Relaxed point defects in BiLa3O6 (Ia-3)

Each is one defect in a periodic cell, named by the atoms that it adds and removes. Nearby atoms may have rearranged, and its site needn't be the most stable one. Unless it was free, the lattice is the bulk crystal's, which may come from another functional.

One O vacancy (Bi8La24O47, charge +2), relaxed in r2SCAN:
79
Lattice="0 0 -11.3147 0 11.3147 0 11.3147 0 0" pbc="T T T"
La 2.812 10.97 -11.301
La 11.287 8.494 -10.986
La 5.643 2.826 -10.941
O 7.334 4.292 -10.055
O 10.032 1.7 -9.96
O 1.767 7.03 -9.993
O 4.429 9.609 -10.004
O 9.574 9.918 -10.015
O 3.924 1.392 -9.88
O 6.974 7.424 -9.919
O 1.398 3.783 -9.833
O 4.274 4.455 -9.653
O 10.015 6.858 -9.687
O 7.01 1.248 -9.613
O 1.339 10.036 -9.646
La 5.38 11.131 -8.618
La 10.985 0.024 -8.491
Bi 8.476 2.822 -8.502
Bi 2.813 2.958 -8.463
La 0.317 5.652 -8.463
La 5.998 5.695 -8.493
Bi 2.726 8.413 -8.495
Bi 8.531 8.46 -8.468
O 1.451 1.347 -7.409
O 9.916 4.404 -7.367
O 4.24 6.963 -7.379
O 7.108 9.99 -7.441
O 6.812 3.868 -7.063
O 1.238 7.375 -7.064
O 10.12 9.686 -6.993
O 9.636 1.385 -6.929
O 1.651 4.333 -6.91
O 7.293 6.977 -6.882
O 4.128 10.179 -6.88
La 11.299 2.839 -5.987
La 5.657 8.513 -6.003
La 8.467 5.3 -5.665
La 8.519 10.975 -5.668
La 2.727 0.259 -5.607
La 2.826 6.014 -5.641
La 11.285 8.47 -5.297
La 5.745 2.891 -5.206
O 7.445 1.416 -4.351
O 3.953 4.276 -4.397
O 9.619 6.98 -4.428
O 1.654 9.956 -4.41
O 4.392 1.17 -4.273
O 1.245 1.696 -4.261
O 10.021 3.934 -4.267
O 4.385 7.384 -4.281
O 6.928 9.65 -4.332
O 6.973 4.391 -3.981
O 1.369 6.904 -3.963
O 9.923 10.026 -3.926
Bi 8.477 8.473 -2.855
La 6.003 11.308 -2.873
Bi 2.794 2.843 -2.774
Bi 8.498 2.818 -2.768
La 10.958 5.648 -2.848
La 5.29 5.67 -2.83
Bi 2.849 8.482 -2.806
La 0.319 11.305 -2.809
O 1.425 4.323 -1.752
O 9.926 1.294 -1.7
O 6.999 6.88 -1.684
O 4.28 10.064 -1.722
O 4.378 3.963 -1.357
O 10.043 7.38 -1.409
O 1.261 9.637 -1.352
O 6.879 1.673 -1.349
O 3.919 7.038 -1.273
O 7.38 9.932 -1.308
O 1.698 1.37 -1.246
O 9.705 4.304 -1.205
La 5.689 8.481 -0.385
La 11.309 2.791 -0.332
La 8.461 0.33 -0.002
La 2.868 5.319 -0.021
La 8.492 5.998 -0.008

One O vacancy (Bi8La24O47, charge +1, atomic moments summing to 0.6 μB), loosely relaxed in r2SCAN:
79
Lattice="0 0 -11.3147 0 11.3147 0 11.3147 0 0" pbc="T T T"
La 2.831 5.323 -11.311
La 2.825 10.96 -11.309
La 11.295 8.501 -10.978
La 5.647 2.822 -10.947
O 7.33 4.296 -10.051
O 4.013 1.313 -9.98
O 10.054 1.687 -9.961
O 1.201 4.087 -10
O 1.78 7.094 -9.989
O 4.44 9.605 -9.984
O 9.579 9.918 -10.025
O 6.95 7.403 -9.916
O 9.991 6.884 -9.689
O 7.035 1.245 -9.61
O 4.243 4.409 -9.635
O 1.345 10.058 -9.645
La 5.37 11.174 -8.59
La 10.977 0.007 -8.488
Bi 2.821 2.831 -8.457
Bi 8.49 2.83 -8.486
La 0.315 5.663 -8.48
La 5.983 5.661 -8.491
Bi 2.747 8.447 -8.479
Bi 8.508 8.452 -8.471
O 9.926 4.392 -7.353
O 4.25 6.953 -7.38
O 7.1 9.989 -7.43
O 1.404 1.239 -7.302
O 6.872 3.893 -7.046
O 1.269 7.389 -7.04
O 10.104 9.666 -6.989
O 9.623 1.383 -6.926
O 1.668 4.292 -6.946
O 7.301 6.977 -6.899
O 4.124 10.138 -6.861
La 11.313 2.827 -5.987
La 5.657 8.5 -5.999
La 8.476 5.3 -5.668
La 2.826 5.992 -5.66
La 8.51 10.967 -5.666
La 2.76 0.275 -5.593
La 11.302 8.472 -5.295
La 5.707 2.881 -5.237
O 7.433 1.415 -4.364
O 3.955 4.281 -4.382
O 9.627 6.988 -4.424
O 1.662 9.957 -4.396
O 10.029 3.934 -4.271
O 4.383 7.367 -4.289
O 6.922 9.649 -4.332
O 4.398 1.187 -4.196
O 1.25 1.701 -4.239
O 6.964 4.4 -4.001
O 1.372 6.892 -3.976
O 9.926 10.031 -3.928
La 6.014 11.309 -2.866
Bi 2.808 2.837 -2.77
Bi 8.489 2.821 -2.789
La 5.287 5.665 -2.818
La 10.961 5.65 -2.847
Bi 2.846 8.475 -2.814
Bi 8.488 8.47 -2.845
La 0.323 11.308 -2.8
O 1.427 4.332 -1.798
O 9.914 1.293 -1.725
O 7.005 6.886 -1.684
O 4.289 10.05 -1.731
O 6.89 1.671 -1.35
O 10.04 7.391 -1.408
O 1.26 9.625 -1.359
O 4.384 3.971 -1.343
O 3.926 7.049 -1.275
O 7.386 9.926 -1.296
O 1.698 1.37 -1.232
O 9.677 4.316 -1.228
La 5.684 8.477 -0.377
La 11.311 2.837 -0.324
La 8.48 0.338 -0.001
La 8.489 5.997 -0.003

One La vacancy (Bi8La23O48, charge -3), loosely relaxed in r2SCAN:
79
Lattice="0 0 -11.3147 0 11.3147 0 11.3147 0 0" pbc="T T T"
La 8.478 5.992 -11.313
La 2.819 10.983 -11.275
La 8.538 0.371 -11.226
La 5.663 2.863 -11.001
La 11.282 8.566 -10.867
O 9.4 9.805 -10.164
O 7.31 4.287 -10.133
O 1.54 6.893 -10.142
O 6.804 7.201 -10.128
O 4.535 9.792 -10.112
O 9.821 2.128 -10.021
O 3.827 1.479 -9.942
O 1.366 3.828 -9.827
O 4.399 4.52 -9.815
O 6.914 1.217 -9.719
O 1.615 9.837 -9.615
O 9.875 6.925 -9.526
Bi 2.867 8.434 -8.573
La 5.311 0 -8.488
Bi 8.511 2.764 -8.452
La 0.335 5.652 -8.489
La 6.017 5.657 -8.489
Bi 8.508 8.547 -8.527
Bi 2.866 2.879 -8.408
O 9.868 4.389 -7.453
O 1.613 1.477 -7.364
O 6.919 10.098 -7.266
O 4.401 6.795 -7.161
O 1.366 7.488 -7.157
O 9.823 9.184 -6.959
O 3.83 9.834 -7.037
O 4.535 1.529 -6.871
O 9.401 1.512 -6.81
O 6.808 4.118 -6.847
O 1.542 4.423 -6.833
O 7.314 7.024 -6.843
La 11.283 2.755 -6.115
La 5.669 8.456 -5.982
La 8.538 10.941 -5.757
La 2.821 0.333 -5.71
La 8.482 5.322 -5.657
La 2.828 6 -5.649
La 0.016 8.49 -5.356
La 5.697 2.808 -5.282
O 4.137 4.414 -4.467
O 7.254 1.23 -4.429
O 1.185 1.558 -4.411
O 10.139 4.052 -4.395
O 9.518 7.114 -4.304
O 1.87 9.848 -4.308
O 4.323 7.473 -4.167
O 7.016 9.504 -4.208
O 10.123 10.174 -4.155
O 1.253 6.855 -4.087
O 4.188 1.339 -3.83
O 7.149 4.289 -3.775
Bi 2.796 2.835 -2.874
Bi 8.544 2.793 -2.859
La 0.383 0 -2.831
La 6.032 0 -2.838
La 5.339 5.659 -2.83
La 10.945 5.657 -2.833
Bi 2.802 8.482 -2.794
Bi 8.544 8.521 -2.803
O 7.151 7.022 -1.886
O 4.192 9.978 -1.837
O 1.252 4.465 -1.57
O 10.123 1.139 -1.508
O 7.014 1.812 -1.459
O 4.32 3.845 -1.5
O 1.872 1.471 -1.36
O 9.515 4.204 -1.358
O 10.135 7.264 -1.268
O 1.186 9.757 -1.253
O 4.131 6.906 -1.201
O 7.252 10.087 -1.238
La 5.697 8.503 -0.385
La 0.014 2.822 -0.309
La 2.832 5.314 -0.014

One La vacancy (Bi8La23O48, charge -2, atomic moments summing to 0.9 μB), loosely relaxed in r2SCAN:
79
Lattice="0 0 -11.3147 0 11.3147 0 11.3147 0 0" pbc="T T T"
La 2.809 10.994 -11.271
La 8.514 0.379 -11.209
La 5.65 2.872 -11.011
La 11.265 8.583 -10.836
O 7.285 4.341 -10.164
O 1.492 6.899 -10.154
O 9.261 9.739 -10.109
O 4.529 9.813 -10.124
O 9.816 2.122 -10.013
O 6.921 7.364 -9.979
O 3.825 1.493 -9.936
O 1.374 3.826 -9.809
O 4.393 4.54 -9.829
O 6.906 1.254 -9.708
O 1.604 9.844 -9.583
O 9.836 6.923 -9.476
Bi 2.872 8.426 -8.577
La 5.31 0.006 -8.51
Bi 8.498 2.781 -8.456
La 0.333 5.648 -8.472
La 6.008 5.637 -8.505
Bi 8.45 8.455 -8.505
Bi 2.875 2.89 -8.408
O 9.866 4.389 -7.451
O 1.625 1.467 -7.369
O 6.97 9.976 -7.413
O 1.394 7.492 -7.163
O 4.445 6.778 -7.133
O 7.408 7.068 -6.973
O 9.798 9.107 -6.977
O 3.859 9.809 -7.037
O 4.569 1.492 -6.853
O 6.812 4.156 -6.853
O 9.377 1.503 -6.84
O 1.535 4.428 -6.82
La 11.276 2.74 -6.125
La 5.644 8.445 -5.996
La 8.528 10.935 -5.794
La 2.827 0.329 -5.703
La 8.516 5.313 -5.666
La 2.831 5.988 -5.638
La 0.023 8.483 -5.372
La 5.701 2.814 -5.285
O 7.238 1.198 -4.462
O 4.16 4.432 -4.464
O 1.17 1.541 -4.433
O 10.144 4.067 -4.411
O 9.496 7.118 -4.295
O 1.883 9.835 -4.292
O 4.321 7.49 -4.151
O 7.019 9.481 -4.24
O 10.127 10.198 -4.221
O 1.24 6.853 -4.11
O 4.186 1.353 -3.823
O 7.172 4.288 -3.77
Bi 2.788 2.843 -2.882
Bi 8.549 2.791 -2.853
La 6.023 0.006 -2.849
La 5.349 5.656 -2.816
La 10.962 5.656 -2.829
Bi 2.801 8.476 -2.782
Bi 8.542 8.532 -2.816
La 0.371 11.313 -2.835
O 7.172 7.039 -1.846
O 4.188 9.969 -1.834
O 1.241 4.465 -1.555
O 10.127 1.107 -1.47
O 7.021 1.817 -1.459
O 4.302 3.84 -1.508
O 1.876 1.473 -1.369
O 9.505 4.199 -1.361
O 4.186 6.898 -1.157
O 10.157 7.258 -1.237
O 1.152 9.773 -1.214
O 7.235 10.109 -1.246
La 5.707 8.541 -0.371
La 0.015 2.81 -0.296
La 2.815 5.332 -0.019
La 8.509 5.998 -0.01

One interstitial O atom (Bi8La24O49, charge -2), loosely relaxed in r2SCAN:
81
Lattice="0 0 -11.3147 0 11.3147 0 11.3147 0 0" pbc="T T T"
La 8.481 5.988 -11.291
La 2.731 11.067 -11.208
La 5.678 2.858 -11.004
La 11.304 8.484 -10.927
O 4.097 1.416 -10.075
O 1.641 6.989 -10.086
O 6.803 7.205 -10.091
O 4.421 9.736 -10.057
O 9.759 10.091 -10.129
O 1.308 1.303 -10.012
O 7.466 4.213 -9.961
O 9.837 1.924 -9.875
O 1.238 4.094 -9.899
O 4.378 4.468 -9.786
O 6.991 1.23 -9.677
O 9.857 6.978 -9.533
O 1.442 9.833 -9.391
Bi 2.575 2.575 -8.743
La 11.072 0.106 -8.586
Bi 8.416 2.774 -8.468
La 5.974 5.646 -8.493
La 0.316 5.68 -8.457
Bi 2.85 8.413 -8.543
Bi 8.464 8.549 -8.479
La 5.327 11.31 -8.489
O 9.865 4.358 -7.403
O 6.976 10.076 -7.267
O 1.421 1.239 -7.224
O 4.44 6.816 -7.156
O 1.358 7.462 -7.1
O 9.978 9.434 -7.116
O 7.49 7.136 -6.999
O 3.916 9.854 -6.957
O 9.739 1.255 -6.897
O 4.466 1.531 -6.942
O 6.819 4.157 -6.881
O 1.54 4.371 -6.85
La 0 2.823 -5.996
La 5.647 8.475 -5.978
La 8.478 5.332 -5.674
La 2.829 5.972 -5.67
La 8.515 10.946 -5.68
La 2.859 0.308 -5.639
La 5.649 2.821 -5.344
La 0.026 8.475 -5.326
O 7.208 1.221 -4.515
O 4.162 4.433 -4.498
O 1.233 1.636 -4.328
O 10.081 4.049 -4.346
O 9.494 7.114 -4.32
O 1.788 9.848 -4.336
O 4.318 7.486 -4.177
O 7 9.493 -4.198
O 1.224 6.796 -4.112
O 10.06 10.11 -4.082
O 4.215 1.351 -3.855
O 7.137 4.313 -3.829
Bi 2.776 2.847 -2.9
Bi 8.556 2.834 -2.856
La 5.989 0.02 -2.839
La 5.342 5.646 -2.839
La 10.949 5.634 -2.804
Bi 2.84 8.461 -2.763
Bi 8.518 8.511 -2.802
La 0.393 11.301 -2.833
O 4.203 9.972 -1.88
O 7.119 6.995 -1.817
O 10.091 1.184 -1.562
O 1.258 4.419 -1.579
O 1.926 1.439 -1.481
O 6.982 1.783 -1.465
O 4.36 3.913 -1.462
O 9.436 4.198 -1.34
O 10.116 7.232 -1.261
O 4.052 6.97 -1.239
O 1.19 9.755 -1.224
O 7.235 10.056 -1.202
La 5.639 8.511 -0.368
La 0.111 2.727 -0.249
La 8.486 0.387 -0.011
La 2.825 5.322 -0.007

One interstitial La atom (Bi8La25O48, charge +3), loosely relaxed in r2SCAN:
81
Lattice="0 0 -11.3147 0 11.3147 0 11.3147 0 0" pbc="T T T"
La 8.495 6.037 -11.311
La 5.675 2.819 -10.975
La 11.302 8.5 -10.962
O 10.313 1.555 -10.071
O 1.674 7.019 -10.063
O 3.844 1.399 -9.99
O 7.386 4.282 -10.039
O 4.447 9.601 -9.991
O 9.488 9.89 -9.965
La 1.466 1.461 -9.858
O 1.327 3.838 -9.916
O 6.931 7.352 -9.928
O 1.25 10.306 -9.754
O 7.028 1.255 -9.643
O 4.343 4.473 -9.614
O 9.987 6.895 -9.639
Bi 8.443 2.898 -8.467
La 0.341 5.669 -8.496
La 6.045 5.698 -8.502
Bi 8.421 8.417 -8.451
La 5.324 11.276 -8.51
Bi 2.849 8.44 -8.416
La 10.687 11.097 -8.333
Bi 3.2 3.197 -8.116
O 1.403 1.329 -7.478
O 4.219 6.957 -7.451
O 9.943 4.384 -7.376
O 7.024 10.016 -7.38
O 6.96 3.862 -7.102
O 4.474 1.702 -6.974
O 1.282 7.384 -7.035
O 9.6 1.326 -6.876
O 7.269 6.983 -6.875
O 9.943 9.499 -6.915
O 3.937 9.941 -6.935
O 1.706 4.34 -6.84
La 11.276 2.807 -5.993
La 5.651 8.501 -5.982
La 8.5 5.33 -5.664
La 2.82 0.338 -5.643
La 2.82 6.044 -5.616
La 8.438 10.939 -5.585
La 5.702 2.815 -5.275
La 0.007 8.489 -5.277
O 7.357 1.388 -4.387
O 3.867 4.215 -4.358
O 9.652 7.007 -4.439
O 1.683 9.979 -4.418
O 1.253 1.668 -4.293
O 10.022 3.936 -4.291
O 4.442 7.271 -4.329
O 6.88 9.646 -4.305
O 6.987 4.436 -4.043
O 1.392 6.927 -3.963
O 4.285 1.277 -3.936
O 9.932 10.031 -3.884
Bi 2.9 2.85 -2.871
Bi 8.419 2.864 -2.899
La 10.946 5.732 -2.878
Bi 2.867 8.418 -2.899
La 6.041 0.003 -2.825
La 5.334 5.649 -2.815
Bi 8.489 8.481 -2.83
La 0.355 11.292 -2.814
O 9.899 1.348 -1.829
O 4.403 9.94 -1.815
O 1.332 4.437 -1.721
O 7.015 6.879 -1.67
O 4.386 3.934 -1.376
O 9.506 4.401 -1.374
O 10.036 7.436 -1.386
O 1.353 9.484 -1.42
O 6.899 1.673 -1.329
O 3.944 7.021 -1.293
O 7.442 9.927 -1.286
O 1.565 1.247 -1.012
La 11.101 2.983 -0.629
La 5.736 8.439 -0.373
La 2.985 10.684 -0.215
La 8.507 0.349 -0.018
La 2.811 5.32 -0.041

One interstitial La atom (Bi8La25O48, charge +2, atomic moments summing to 0.8 μB), loosely relaxed in r2SCAN:
81
Lattice="0 0 -11.3147 0 11.3147 0 11.3147 0 0" pbc="T T T"
La 5.668 2.804 -10.994
La 11.303 8.508 -10.974
O 3.957 1.261 -10.15
O 1.168 3.955 -10.054
O 7.368 4.293 -10.057
O 1.673 7.047 -10.071
O 10.362 1.568 -10.034
O 4.419 9.536 -9.97
O 9.485 9.869 -10.005
O 6.934 7.361 -9.942
O 4.322 4.475 -9.695
O 9.984 6.9 -9.657
O 1.284 10.358 -9.745
O 7.053 1.245 -9.645
La 1.733 1.73 -9.585
Bi 8.473 2.889 -8.479
La 0.324 5.665 -8.51
La 6.055 5.703 -8.522
Bi 8.443 8.427 -8.465
La 5.337 11.25 -8.54
Bi 2.84 8.467 -8.425
La 10.731 11.138 -8.393
Bi 3.539 3.535 -7.779
O 4.206 6.963 -7.474
O 1.264 1.165 -7.36
O 9.936 4.383 -7.373
O 7.031 9.998 -7.393
O 6.967 3.839 -7.114
O 4.478 1.619 -6.996
O 1.262 7.365 -7.02
O 9.538 1.346 -6.901
O 7.266 6.969 -6.888
O 9.95 9.509 -6.935
O 3.945 9.931 -6.933
O 1.623 4.319 -6.838
La 11.252 2.775 -5.982
La 5.645 8.484 -5.997
La 8.489 5.315 -5.674
La 2.809 0.32 -5.648
La 2.798 6.051 -5.609
La 8.445 10.939 -5.611
La 5.709 2.792 -5.266
La 11.309 8.486 -5.285
O 7.367 1.374 -4.383
O 3.845 4.201 -4.351
O 9.642 6.992 -4.444
O 1.665 9.977 -4.413
O 1.247 1.669 -4.267
O 10.002 3.921 -4.287
O 4.432 7.263 -4.344
O 6.876 9.639 -4.322
O 6.973 4.426 -4.051
O 4.298 1.259 -3.951
O 1.378 6.931 -3.952
O 9.923 10.031 -3.885
Bi 8.43 2.85 -2.875
La 10.939 5.706 -2.874
Bi 2.854 8.441 -2.888
Bi 2.893 2.838 -2.844
La 5.32 5.641 -2.827
Bi 8.487 8.481 -2.832
La 0.345 11.296 -2.808
La 6.03 11.304 -2.828
O 9.874 1.31 -1.833
O 1.35 4.414 -1.783
O 4.383 9.948 -1.805
O 6.999 6.872 -1.677
O 4.387 3.941 -1.383
O 9.514 4.38 -1.367
O 10.034 7.433 -1.394
O 1.313 9.482 -1.445
O 6.903 1.657 -1.335
O 3.927 7.027 -1.314
O 7.438 9.919 -1.287
O 1.572 1.281 -0.957
La 11.141 2.923 -0.585
La 5.709 8.441 -0.378
La 2.924 10.729 -0.177
La 2.78 5.332 -0.067
La 8.512 0.34 -0.018
La 8.491 6.025 -0.009

One interstitial Bi atom (Bi9La24O48, charge +5), loosely relaxed in r2SCAN:
81
Lattice="0 0 -11.3147 0 11.3147 0 11.3147 0 0" pbc="T T T"
La 8.472 6.023 -11.311
La 5.683 2.825 -11.006
La 11.307 8.505 -10.952
O 1.542 6.891 -10.135
O 4.505 9.726 -10.092
O 7.447 4.229 -10.044
O 6.919 7.33 -10.015
O 9.567 9.951 -9.997
O 10.092 1.708 -9.947
O 6.899 1.185 -9.77
O 3.724 1.573 -9.812
Bi 1.576 1.571 -9.738
O 1.501 3.721 -9.744
O 4.408 4.473 -9.698
O 9.891 6.924 -9.631
O 1.376 10.085 -9.61
Bi 8.434 2.862 -8.464
La 0.312 5.678 -8.488
La 6.05 5.694 -8.507
Bi 2.855 8.429 -8.452
Bi 8.414 8.442 -8.495
La 5.317 11.276 -8.484
La 10.767 11.119 -8.401
Bi 3.314 3.308 -8.01
O 1.564 1.492 -7.593
O 9.858 4.341 -7.463
O 4.285 6.885 -7.349
O 6.97 10.073 -7.25
O 1.28 7.455 -7.092
O 6.892 3.963 -7.033
O 9.957 9.493 -6.956
O 3.854 9.853 -6.978
O 4.478 1.612 -6.912
O 7.344 7.038 -6.938
O 9.71 1.235 -6.826
O 1.614 4.404 -6.841
La 11.279 2.833 -6.006
La 5.646 8.443 -5.99
La 8.447 5.325 -5.672
La 2.831 0.31 -5.639
La 2.809 6.042 -5.621
La 8.472 10.918 -5.616
La 5.697 2.805 -5.269
La 0.007 8.47 -5.292
O 7.332 1.297 -4.398
O 1.18 1.534 -4.428
O 3.973 4.285 -4.43
O 1.694 9.884 -4.384
O 10.075 4.058 -4.347
O 9.391 7.147 -4.269
O 4.374 7.345 -4.273
O 7.052 9.385 -4.168
O 7.045 4.374 -3.973
O 1.295 6.911 -3.994
O 4.231 1.273 -3.868
O 9.861 9.899 -3.727
Bi 8.448 2.819 -2.905
Bi 2.865 2.851 -2.883
La 5.33 5.643 -2.872
Bi 2.82 8.41 -2.869
La 6.027 0.004 -2.846
La 10.923 5.695 -2.846
Bi 8.491 8.485 -2.83
La 0.365 11.307 -2.808
O 7.152 7.047 -1.93
O 4.357 9.947 -1.834
O 9.957 1.317 -1.746
O 1.239 4.495 -1.601
O 4.341 3.849 -1.462
O 9.903 7.585 -1.46
O 6.926 1.679 -1.423
O 9.494 4.356 -1.36
O 1.318 9.568 -1.359
O 7.592 9.855 -1.417
O 1.716 1.373 -1.234
O 4.076 6.96 -1.234
La 11.126 2.917 -0.55
La 5.703 8.471 -0.394
La 2.922 10.766 -0.199
La 8.508 0.36 -0.007
La 2.839 5.31 -0.037

One interstitial Bi atom (Bi9La24O48, charge +3), loosely relaxed in r2SCAN:
81
Lattice="0 0 -11.3147 0 11.3147 0 11.3147 0 0" pbc="T T T"
La 8.475 6.023 -11.303
La 2.815 10.968 -11.288
La 5.689 2.845 -11.052
La 0.003 8.43 -11.024
O 10.567 1.359 -10.086
O 1.512 6.855 -10.099
O 9.696 9.948 -10.06
O 3.945 1.512 -9.98
O 1.162 3.86 -9.995
O 6.803 7.277 -10.004
O 4.498 9.734 -10.02
O 7.416 4.248 -9.945
O 4.364 4.481 -9.781
O 7.059 1.302 -9.638
O 9.802 7.023 -9.497
O 1.494 9.844 -9.53
Bi 11.304 2.692 -8.61
La 5.907 5.768 -8.498
Bi 2.927 8.414 -8.51
Bi 8.357 8.483 -8.493
La 5.393 11.25 -8.515
Bi 3.254 2.841 -8.447
Bi 8.13 2.985 -8.389
La 11.038 10.847 -8.386
La 0.233 5.911 -8.348
O 1.541 1.371 -7.843
O 9.694 4.502 -7.301
O 4.315 6.824 -7.177
O 6.948 10.167 -7.173
O 4.468 1.65 -7.069
O 6.733 3.918 -7.093
O 1.358 7.566 -7.076
O 7.329 7.105 -6.962
O 9.888 9.318 -7.012
O 3.849 9.87 -7.037
O 10.118 1.125 -6.745
O 1.286 4.444 -6.705
La 5.616 8.509 -5.939
La 2.818 0.311 -5.704
La 11.227 2.907 -5.583
La 8.383 5.417 -5.591
La 2.783 5.974 -5.598
La 8.535 10.967 -5.605
La 5.645 2.784 -5.238
La 11.307 8.46 -5.239
O 1.665 9.994 -4.462
O 3.89 4.218 -4.397
O 9.623 6.988 -4.36
O 7.469 1.422 -4.336
O 1.353 1.687 -4.284
O 4.372 1.065 -4.154
O 4.357 7.397 -4.229
O 6.947 9.563 -4.224
O 9.884 3.989 -4.139
O 6.896 4.437 -4.04
O 1.346 6.94 -3.921
O 9.953 10.001 -3.932
La 0.377 11.24 -2.859
Bi 2.917 2.79 -2.819
Bi 8.372 2.838 -2.76
La 5.28 5.673 -2.833
La 10.937 5.711 -2.782
Bi 2.854 8.478 -2.8
Bi 8.45 8.491 -2.804
La 6.007 11.263 -2.808
O 1.451 4.287 -1.893
O 9.874 1.303 -1.848
O 7.006 6.895 -1.711
O 4.278 10.065 -1.689
O 4.423 3.969 -1.389
O 1.74 1.299 -1.32
O 6.873 1.6 -1.33
O 3.852 7.047 -1.256
O 10.036 7.316 -1.315
O 1.254 9.644 -1.319
O 9.659 4.331 -1.169
O 7.421 9.929 -1.217
La 0.039 2.783 -0.653
La 5.64 8.487 -0.368
La 8.542 0.301 -0.005
La 2.783 5.304 -0.04

One interstitial Bi atom (Bi9La24O48, charge +2, atomic moments summing to 0.8 μB), loosely relaxed in r2SCAN:
81
Lattice="0 0 -11.3147 0 11.3147 0 11.3147 0 0" pbc="T T T"
La 8.5 5.944 -11.267
La 5.564 2.794 -11.039
La -0.001 8.447 -10.989
O 10.601 1.279 -10.211
O 0.835 4.102 -10.1
O 3.893 1.384 -9.985
O 1.645 6.973 -10.046
O 6.862 7.265 -10.005
O 4.506 9.685 -10.006
O 9.658 9.909 -10.037
O 7.253 4.17 -9.941
O 7.02 1.218 -9.695
O 4.204 4.385 -9.655
O 1.49 9.91 -9.553
O 9.86 6.978 -9.494
Bi 10.84 2.885 -8.778
La 5.869 5.743 -8.507
Bi 2.949 8.457 -8.503
Bi 8.418 8.475 -8.521
La 5.329 11.252 -8.488
Bi 2.952 2.711 -8.419
Bi 7.889 2.794 -8.374
La 11.099 10.98 -8.381
La 0.352 5.941 -8.328
O 1.473 1.187 -7.357
O 9.973 4.578 -7.176
O 4.324 6.9 -7.216
O 6.97 10.159 -7.222
O 4.404 1.779 -7.092
O 9.858 1.309 -6.951
O 6.749 4.091 -7.005
O 7.331 7.071 -6.952
O 1.396 7.576 -7.018
O 9.964 9.412 -7.017
O 3.944 9.911 -6.976
O 1.598 4.376 -6.826
La 5.688 8.502 -5.942
La 0.062 2.872 -5.757
La 8.532 10.99 -5.653
La 2.85 0.276 -5.636
La 8.452 5.387 -5.629
La 2.846 6.006 -5.587
La 5.644 2.832 -5.259
La 11.313 8.462 -5.245
O 7.383 1.374 -4.416
O 3.984 4.29 -4.38
O 1.708 9.93 -4.4
O 9.585 7.027 -4.336
O 1.337 1.669 -4.24
O 9.998 3.938 -4.202
O 4.399 7.406 -4.2
O 7.009 9.56 -4.228
O 4.353 1.201 -4.026
O 6.982 4.397 -3.97
O 1.341 6.898 -3.951
O 9.984 10.04 -3.982
Bi 2.918 2.787 -2.843
Bi 8.407 2.839 -2.835
La 5.326 5.665 -2.8
La 10.932 5.685 -2.812
Bi 2.862 8.442 -2.785
Bi 8.496 8.492 -2.795
La 0.386 11.228 -2.846
La 6.031 11.282 -2.83
O 1.422 4.346 -1.852
O 9.907 1.233 -1.845
O 7.073 6.9 -1.699
O 4.283 10.022 -1.731
O 4.399 3.981 -1.358
O 1.816 1.329 -1.34
O 6.879 1.641 -1.348
O 9.567 4.259 -1.259
O 10.062 7.259 -1.271
O 1.239 9.624 -1.315
O 3.918 7.006 -1.221
O 7.392 9.95 -1.227
La 0.041 2.774 -0.72
La 5.681 8.473 -0.371
La 8.562 0.297 -0.046
La 2.745 5.303 -0.017
La 2.823 10.936 0.001

O in place of one La atom (Bi8La23O49, charge +1), loosely relaxed in r2SCAN:
80
Lattice="0 0 -11.3147 0 11.3147 0 11.3147 0 0" pbc="T T T"
La 2.856 10.999 -11.295
La 8.481 0.414 -11.201
La 5.607 2.912 -11.033
La 11.274 8.644 -10.82
O 1.431 6.924 -10.153
O 4.602 9.85 -10.126
O 3.912 1.543 -9.95
O 9.726 2.285 -9.97
O 7.469 4.279 -9.956
O 9.106 9.731 -9.985
O 4.487 4.656 -9.943
O 6.941 7.45 -9.882
O 1.411 3.861 -9.814
O 1.656 9.845 -9.602
O 7.02 1.499 -9.449
O 9.774 7.043 -9.377
Bi 2.874 8.442 -8.578
Bi 8.323 8.406 -8.573
La 5.326 0.023 -8.504
Bi 8.39 2.93 -8.517
La 0.328 5.68 -8.479
La 5.974 5.657 -8.507
Bi 2.887 2.906 -8.414
O 9.772 4.35 -7.598
O 7.073 9.878 -7.569
O 1.632 1.508 -7.437
O 6.973 3.896 -7.137
O 4.501 6.702 -7.081
O 7.5 7.084 -7.059
O 1.425 7.478 -7.144
O 9.058 1.676 -6.972
O 3.92 9.809 -7.043
O 10.51 10.088 -7.012
O 4.553 1.487 -6.879
O 9.623 8.922 -6.854
O 1.427 4.426 -6.806
La 11.255 2.683 -6.216
La 5.607 8.438 -5.978
La 8.536 10.974 -5.814
La 2.794 0.328 -5.713
La 8.57 5.302 -5.643
La 2.84 5.931 -5.622
La 5.711 2.763 -5.315
La 0.15 8.491 -5.319
O 1.082 1.516 -4.489
O 10.116 4.014 -4.452
O 4.195 4.379 -4.512
O 7.312 1.234 -4.428
O 9.578 7.053 -4.371
O 7.026 9.537 -4.342
O 1.83 9.886 -4.302
O 4.372 7.474 -4.172
O 1.338 6.86 -4.037
O 9.965 10.059 -3.993
O 4.212 1.342 -3.879
O 7.186 4.297 -3.872
Bi 8.58 8.597 -2.959
Bi 2.794 2.838 -2.897
Bi 8.553 2.826 -2.885
La 6.038 0.021 -2.842
La 5.348 5.651 -2.814
La 10.989 5.661 -2.834
Bi 2.854 8.473 -2.763
La 0.375 11.313 -2.799
O 4.26 9.998 -1.808
O 1.253 4.418 -1.584
O 7.056 6.84 -1.625
O 4.29 3.845 -1.517
O 1.869 1.464 -1.388
O 7.003 1.793 -1.375
O 9.536 4.226 -1.376
O 10.134 1.072 -1.348
O 7.339 10.085 -1.305
O 4.07 6.979 -1.224
O 10.186 7.266 -1.214
O 1.188 9.766 -1.209
La 5.726 8.542 -0.423
La 0.036 2.825 -0.277
La 2.777 5.38 -0.056
La 8.557 6.009 -0.081
